Relaxed crystal structures

ThCo2Ir3 (P6/mmm), relaxed in r2SCAN:
{"group": "P6/mmm", "cell": {"a": 5.279, "c": 4.049}, "sites": [["Th", "1a", 0, 0, 0], ["Co", "2c", "1/3", "2/3", 0], ["Ir", "3g", 0.5, 0, 0.5]]}

ThFe3Co2 (P6/mmm), relaxed in PBE:
{"group": "P6/mmm", "cell": {"a": 5.061, "c": 4.025}, "sites": [["Th", "1a", 0, 0, 0], ["Co", "2c", "1/3", "2/3", 0], ["Fe", "3g", 0.5, 0, 0.5]]}
